Relaxed structures from a DFT study of cyclo[CH2CH2CHCHCH] adsorbed on Si-terminated hexagonal MoSi2(10-11)

They can include metastable forms and reference structures, such as a clean host or a free molecule. Learned potentials proposed many of the starting structures, and made any amorphous part.

A slab (C5H7Mo18Si42), relaxed in rev-vdW-DF2 with the first 27 atoms held:
72
Lattice="10.3614 0 0 -1.1248 10.3002 0 0 0 25" pbc="T T F"
Si 4.466 0.665 6
Si 9.451 2.389 6.018
Si 7.545 4.098 6
Si 2.169 5.822 6.018
Si 0.262 7.532 6
Si 5.248 9.255 6.018
Si 1.502 1.751 6.596
Si 4.58 5.184 6.596
Si 7.659 8.617 6.596
Si 7.383 1.099 7.139
Mo 5.476 2.832 7.148
Si 0.1 4.532 7.139
Mo 8.555 6.265 7.148
Si 3.179 7.965 7.139
Mo 1.273 9.699 7.148
Mo 9.818 0.487 7.717
Mo 2.536 3.92 7.717
Mo 5.614 7.354 7.717
Si 3.408 1.566 8.296
Mo 8.417 3.292 8.287
Si 6.487 4.999 8.296
Mo 1.134 6.726 8.287
Si -0.796 8.433 8.296
Mo 4.213 10.159 8.287
Si 0.491 2.657 8.839
Si 3.57 6.09 8.839
Si 6.649 9.524 8.839
Si 1.383 0.351 9.376
Si 6.357 2.134 9.394
Si 4.46 3.814 9.376
Si 9.43 5.527 9.412
Si 7.541 7.24 9.383
Si 2.175 8.962 9.433
Si 1.46 4.901 10.033
Si 8.77 1.474 10.055
Si 4.565 8.364 10.18
Mo 2.348 2.535 10.478
Mo 5.434 6.009 10.498
Si 0.105 7.669 10.498
Si 4.263 0.797 10.634
Si 7.365 4.261 10.555
Mo 8.459 9.399 10.578
Mo 6.691 0.294 11.024
Mo 9.787 3.619 11.143
Mo 2.518 7.024 11.201
Mo 5.268 3.071 11.597
Mo 8.369 6.452 11.6
Mo 1.06 9.902 11.606
Si 3.209 4.544 11.765
Si 0.292 1.232 11.866
Si 6.446 8.119 11.898
Si 7.67 2.391 12.217
Si 0.423 5.773 12.222
Si 3.44 9.217 12.369
Si -0.645 8.349 12.711
Si 8.607 0.204 12.755
Si 3.202 1.718 12.829
Si 6.44 5.117 12.801
Si 1.369 3.34 12.891
Si 4.341 6.282 12.875
C 5.917 8.514 13.766
C 4.503 9.154 14.005
H 5.833 1.042 14.072
H 6.006 7.577 14.344
C 6.947 9.536 14.325
H 3.929 8.467 14.658
C 5.871 0.184 14.76
H 7.807 9.019 14.779
C 7.281 0.066 15.353
H 5.102 0.359 15.527
H 7.733 1.051 15.554
H 6.129 9.813 16.308

A slab (C5H7Mo18Si42), relaxed in rev-vdW-DF2 with the first 27 atoms held:
72
Lattice="10.3614 0 0 -1.1248 10.3002 0 0 0 25" pbc="T T F"
Si 4.466 0.665 6
Si 9.451 2.389 6.018
Si 7.545 4.098 6
Si 2.169 5.822 6.018
Si 0.262 7.532 6
Si 5.248 9.255 6.018
Si 1.502 1.751 6.596
Si 4.58 5.184 6.596
Si 7.659 8.617 6.596
Si 7.383 1.099 7.139
Mo 5.476 2.832 7.148
Si 0.1 4.532 7.139
Mo 8.555 6.265 7.148
Si 3.179 7.965 7.139
Mo 1.273 9.699 7.148
Mo 9.818 0.487 7.717
Mo 2.536 3.92 7.717
Mo 5.614 7.354 7.717
Si 3.408 1.566 8.296
Mo 8.417 3.292 8.287
Si 6.487 4.999 8.296
Mo 1.134 6.726 8.287
Si -0.796 8.433 8.296
Mo 4.213 10.159 8.287
Si 0.491 2.657 8.839
Si 3.57 6.09 8.839
Si 6.649 9.524 8.839
Si 1.387 0.37 9.376
Si 6.365 2.116 9.419
Si 4.465 3.806 9.373
Si 9.439 5.518 9.425
Si 7.548 7.239 9.386
Si 2.171 8.975 9.426
Si 8.765 1.476 10.064
Si 1.491 4.909 10.081
Si 4.564 8.338 10.07
Mo 2.345 2.557 10.479
Mo 5.42 5.985 10.48
Si 0.097 7.673 10.514
Si 4.269 0.839 10.576
Si 7.359 4.261 10.589
Mo 8.486 9.411 10.553
Mo 6.677 0.202 11.14
Mo 9.787 3.621 11.182
Mo 2.511 7.056 11.187
Mo 5.263 3.05 11.602
Mo 8.347 6.467 11.626
Mo 1.075 9.912 11.612
Si 0.315 1.265 11.822
Si 3.396 4.705 11.826
Si 6.44 8.129 11.811
Si 7.646 2.38 12.245
Si 0.403 5.81 12.232
Si 3.478 9.279 12.221
Si -0.703 8.402 12.716
Si 8.661 0.125 12.77
Si 3.25 1.733 12.822
Si 1.5 3.432 12.836
Si 6.299 5.146 12.818
Si 4.596 6.877 12.845
C 7.468 10.142 14.695
H 0.402 0.354 14.901
H 7.308 9.068 14.881
H 6.414 0.477 14.968
H 9.802 2.59 14.99
C 7.462 0.717 15.158
C 9.815 0.432 15.451
C 7.913 1.851 15.723
C 9.417 1.893 15.761
H 7.278 2.661 16.082
H 8.806 10.174 16.395
H 9.818 2.246 16.723

A slab (C5H7Mo18Si42), relaxed in rev-vdW-DF2 with the first 27 atoms held:
72
Lattice="10.3614 0 0 -1.1248 10.3002 0 0 0 25" pbc="T T F"
Si 4.466 0.665 6
Si 9.451 2.389 6.018
Si 7.545 4.098 6
Si 2.169 5.822 6.018
Si 0.262 7.532 6
Si 5.248 9.255 6.018
Si 1.502 1.751 6.596
Si 4.58 5.184 6.596
Si 7.659 8.617 6.596
Si 7.383 1.099 7.139
Mo 5.476 2.832 7.148
Si 0.1 4.532 7.139
Mo 8.555 6.265 7.148
Si 3.179 7.965 7.139
Mo 1.273 9.699 7.148
Mo 9.818 0.487 7.717
Mo 2.536 3.92 7.717
Mo 5.614 7.354 7.717
Si 3.408 1.566 8.296
Mo 8.417 3.292 8.287
Si 6.487 4.999 8.296
Mo 1.134 6.726 8.287
Si -0.796 8.433 8.296
Mo 4.213 10.159 8.287
Si 0.491 2.657 8.839
Si 3.57 6.09 8.839
Si 6.649 9.524 8.839
Si 1.381 0.378 9.38
Si 6.363 2.101 9.423
Si 4.465 3.792 9.359
Si 9.429 5.524 9.405
Si 7.544 7.246 9.395
Si 2.166 8.99 9.423
Si 1.488 4.914 10.066
Si 4.55 8.336 10.052
Si 8.778 1.505 10.175
Mo 2.338 2.562 10.482
Mo 5.424 5.972 10.486
Si 0.098 7.67 10.493
Mo 8.519 9.441 10.523
Si 4.266 0.842 10.573
Si 7.365 4.211 10.641
Mo 9.82 3.689 11.107
Mo 6.678 0.174 11.161
Mo 2.508 7.073 11.161
Mo 5.233 3.047 11.579
Mo 8.352 6.464 11.626
Mo 1.063 9.921 11.604
Si 3.407 4.725 11.8
Si 6.294 7.954 11.861
Si 0.272 1.246 12.004
Si 0.429 5.815 12.224
Si 3.467 9.29 12.22
Si 7.517 2.304 12.346
Si -0.672 8.396 12.69
Si 7.384 9.906 12.692
Si 3.24 1.726 12.828
Si 1.571 3.53 12.804
Si 6.239 5.113 12.828
Si 4.463 6.808 12.917
C 9.752 1.41 13.842
C 8.615 2.459 13.923
H 9.008 3.489 13.954
C 9.077 0.128 14.408
H 0.252 1.698 14.474
H 8.666 9.748 14.888
H 6.958 0.122 15.029
C 7.865 2.111 15.226
H 6.835 2.501 15.242
C 7.916 0.571 15.336
H 8.403 2.569 16.073
H 8.106 0.246 16.369
